Relaxed structures from a DFT study of the aqueous equilibrium [SnF2(OH)4]²⁻ + HF ⇌ [SnF3(OH)3]²⁻ + H2O

They can include metastable forms and fragments. Learned potentials proposed many of the starting structures.

A dissolved species (3 F, 3 H, 3 O and 1 Sn atoms, charge -2, singlet), relaxed in B3LYP-D4 in a continuum of water:
10
pbc="F F F"
Sn -0.162 -0.015 0.036
F -1.412 -1.254 1.093
F -1.182 1.57 0.841
F 0.854 -1.695 -0.575
O 1.1 0.127 1.652
O 0.975 1.213 -1.16
O -1.463 -0.146 -1.54
H 1.743 -0.597 1.611
H 1.758 1.505 -0.668
H -2.211 -0.708 -1.291

A dissolved species (3 F, 3 H, 3 O and 1 Sn atoms, charge -2, singlet), relaxed in B3LYP-D4 in a continuum of water:
10
pbc="F F F"
Sn -0.366 0.08 0.315
F -0.967 1.866 1.103
F -0.575 -0.688 2.195
F -2.345 -0.341 0.04
O 1.596 0.459 0.823
O -0.27 1.051 -1.501
O 0.011 -1.791 -0.467
H 2.024 0.933 0.094
H -0.071 0.403 -2.194
H 0.962 -1.971 -0.408

A dissolved species (3 F, 3 H, 3 O and 1 Sn atoms, charge -2, singlet), relaxed in B3LYP-D4 in a continuum of water:
10
pbc="F F F"
Sn -0.168 -0.054 0.276
F -0.774 1.681 1.183
F -0.367 -0.948 2.102
F -2.155 -0.463 -0.014
O 1.792 0.291 0.794
O -0.064 0.953 -1.518
O 0.307 -1.844 -0.615
H 2.226 0.785 0.081
H -0.293 1.884 -1.379
H -0.503 -2.286 -0.91

A dissolved species (3 F, 3 H, 3 O and 1 Sn atoms, charge -2, singlet), relaxed in B3LYP-D4 in a continuum of water:
10
pbc="F F F"
Sn 0.208 0.006 0.19
F 0.111 -2.026 0.425
F 0.413 2.021 -0.116
F 1.693 0.086 1.596
O -1.366 0.006 -1.147
O 1.638 -0.347 -1.244
O -1.046 0.313 1.788
H -1.627 -0.907 -1.343
H 1.934 0.5 -1.61
H -1.957 0.348 1.459

A dissolved species with 12 outer waters (3 F, 27 H, 15 O and 1 Sn atoms, charge -2, singlet), relaxed in B3LYP-D4 in a continuum of water:
46
pbc="F F F"
Sn -0.436 -1.543 1.02
F -1.297 -3.082 2.082
F -1.238 -0.264 2.407
F 0.372 -2.998 -0.238
O 1.209 -1.696 2.215
O 0.325 -0.038 -0.134
O -2.108 -1.437 -0.134
H 1.978 -1.972 1.681
H 1.2 0.297 0.164
H -2.76 -2.123 0.104
O 1.656 2.609 2.548
H 1.898 3.483 2.889
H 0.665 2.616 2.443
O 0.598 -0.053 -2.775
H 0.521 -0.094 -1.779
H 0.984 0.825 -2.938
O -1.013 2.415 2.178
H -1.127 1.445 2.307
H -1.044 2.522 1.198
O -0.791 2.363 -0.578
H -0.477 1.43 -0.428
H -1.607 2.283 -1.127
O 0.745 -2.861 -2.953
H 0.795 -1.891 -3.071
H 0.572 -2.958 -1.994
O -3.056 1.977 -2.124
H -3.048 2.487 -2.948
H -2.791 1.054 -2.388
O -3.685 -3.665 1.025
H -4.384 -3.313 1.597
H -2.855 -3.551 1.542
O 2.703 1.376 0.292
H 2.426 1.897 -0.492
H 2.394 1.898 1.067
O -2.183 -0.529 -2.667
H -2.162 -0.904 -1.745
H -1.24 -0.338 -2.862
O 1.556 2.655 -1.974
H 1.775 3.565 -2.227
H 0.669 2.706 -1.538
O 2.064 0.198 3.971
H 1.955 1.061 3.521
H 1.736 -0.469 3.316
O 3.061 -2.66 0.109
H 2.145 -2.863 -0.177
H 3.298 -1.861 -0.385
